Relaxed surfaces of Li4TlSbO6 (C2/m)

Miller indices refer to the conventional cell with roughly a = 5.4 Å, b = 9.3 Å, c = 5.3 Å, beta = 107.4°. A slab's termination, or an adsorbate's site, needn't be the most stable one. Unless it was free, the lattice is the bulk crystal's, which may come from another functional.

A (010) slab (12 Li, 18 O, 3 Sb and 3 Tl atoms), relaxed in r2SCAN+rVV10 with the first 12 atoms held:
36
Lattice="5.2469 0 0 1.5602 5.0569 0 0 0 26.5663" pbc="T T F"
Li 3.404 2.528 11.736
Li 0 0 11.814
O 1.751 1.119 11.856
O 5.056 3.938 11.856
Sb 2.623 0 13.283
O 4.197 1.186 13.283
Tl 0.78 2.528 13.283
O 2.61 3.871 13.283
O 1.751 1.119 14.71
O 5.056 3.938 14.71
Li 0 0 14.752
Li 3.404 2.528 14.831
Li 2.623 0 7.425
O 4.253 1.372 7.364
Li 0.78 2.528 7.414
O 2.554 3.684 7.364
O 1.82 1.346 8.694
Sb 3.404 2.528 8.731
O 4.988 3.711 8.694
Tl 0 0 8.752
O 4.268 1.424 10.19
Li 0.78 2.528 10.246
O 2.54 3.633 10.19
Li 2.623 0 10.331
Li 2.623 0 16.235
Li 0.78 2.528 16.321
O 4.268 1.424 16.376
O 2.54 3.633 16.376
Tl 0 0 17.814
Sb 3.404 2.528 17.836
O 1.82 1.346 17.872
O 4.988 3.711 17.872
Li 2.623 0 19.142
O 4.253 1.372 19.202
Li 0.78 2.528 19.152
O 2.554 3.684 19.202

A (131) slab (20 Li, 30 O, 5 Sb and 5 Tl atoms), relaxed in r2SCAN+rVV10:
60
Lattice="6.8496 0 0 2.5725 8.0803 0 0 0 23.4234" pbc="T T F"
O 4.226 7.295 6.952
Tl 2.538 1.329 7.255
O 3.364 3.617 7.285
Li 6.75 0.103 7.405
O 7.501 2.096 7.368
Li 5.35 2.803 7.38
O 5.731 4.942 7.353
Li 6.928 6.614 7.4
O 4.569 0.703 7.489
Li 1.367 3.981 7.451
Sb 3.785 5.507 7.495
O 1.892 5.938 7.475
Li 0.647 2.004 9.432
O 6.584 0.136 9.48
Sb 4.678 0.719 9.539
O 5.244 2.602 9.492
Tl 6.042 4.718 9.506
O 3.934 5.579 9.459
Li 8.721 6.11 9.536
O 2.772 1.252 9.608
Li 3.271 3.322 9.611
O 6.697 6.908 9.563
O 1.295 4 9.713
Li 4.761 7.398 9.841
O 4.758 0.744 11.562
Tl 0 0 11.712
Li 2.695 1.381 11.673
O 0.707 2.153 11.734
Li 5.478 2.688 11.724
O 3.213 3.462 11.704
Sb 1.286 4.04 11.712
O 6.209 4.618 11.72
Li 3.944 5.392 11.7
O 8.715 5.927 11.689
Li 6.727 6.699 11.751
O 4.664 7.337 11.861
Li 4.661 0.682 13.582
O 8.128 4.081 13.71
Li 6.151 4.758 13.812
O 6.65 6.828 13.815
O 2.725 1.173 13.86
Li 0.701 1.97 13.887
Tl 3.38 3.362 13.918
O 4.178 5.478 13.931
Sb 4.744 7.361 13.884
O 2.838 7.945 13.944
O 5.488 2.502 13.964
Li 8.775 6.076 13.991
O 7.53 2.142 15.948
Sb 5.637 2.573 15.928
O 4.853 7.377 15.934
Li 2.494 1.466 16.024
Li 8.055 4.1 15.973
Li 4.072 5.278 16.043
Li 2.673 7.978 16.018
O 3.691 3.139 16.07
O 6.058 4.463 16.139
O 1.921 5.984 16.055
Tl 6.884 6.751 16.168
O 5.196 0.785 16.471

A (010) slab (20 Li, 30 O, 5 Sb and 5 Tl atoms), relaxed in r2SCAN+rVV10 with the first 20 atoms held:
60
Lattice="5.2469 0 0 1.5602 5.0569 0 0 0 35.6375" pbc="T T F"
O 1.751 1.119 14.71
O 5.056 3.938 14.71
Li 0 0 14.752
Li 3.404 2.528 14.831
Li 2.623 0 16.271
Li 0.78 2.528 16.35
O 4.276 1.41 16.392
O 2.531 3.647 16.392
Tl 0 0 17.819
O 1.83 1.342 17.819
Sb 3.404 2.528 17.819
O 4.977 3.715 17.819
O 4.276 1.41 19.245
O 2.531 3.647 19.245
Li 0.78 2.528 19.288
Li 2.623 0 19.366
Li 3.404 2.528 20.807
Li 0 0 20.885
O 1.751 1.119 20.928
O 5.056 3.938 20.928
Li 2.623 0 7.42
O 4.253 1.372 7.356
Li 0.78 2.528 7.407
O 2.554 3.685 7.356
Tl 0 0 8.745
O 1.819 1.346 8.688
Sb 3.404 2.528 8.723
O 4.988 3.711 8.688
O 4.267 1.423 10.182
Li 0.78 2.528 10.244
O 2.54 3.633 10.182
Li 2.623 0 10.328
Li 3.404 2.528 11.715
Li 0 0 11.805
O 1.748 1.116 11.854
O 5.059 3.941 11.854
Sb 2.623 0 13.284
O 4.196 1.186 13.287
Tl 0.78 2.528 13.284
O 2.611 3.871 13.287
Sb 2.623 0 22.354
O 4.196 1.186 22.35
Tl 0.78 2.528 22.353
O 2.611 3.871 22.35
Li 0 0 23.833
O 1.748 1.116 23.784
O 5.059 3.941 23.784
Li 3.404 2.528 23.922
Li 2.623 0 25.31
Li 0.78 2.528 25.394
O 4.267 1.423 25.455
O 2.54 3.633 25.455
Tl 0 0 26.892
O 1.819 1.346 26.949
Sb 3.404 2.528 26.914
O 4.988 3.711 26.949
Li 2.623 0 28.218
Li 0.78 2.528 28.23
O 4.253 1.372 28.281
O 2.554 3.685 28.281
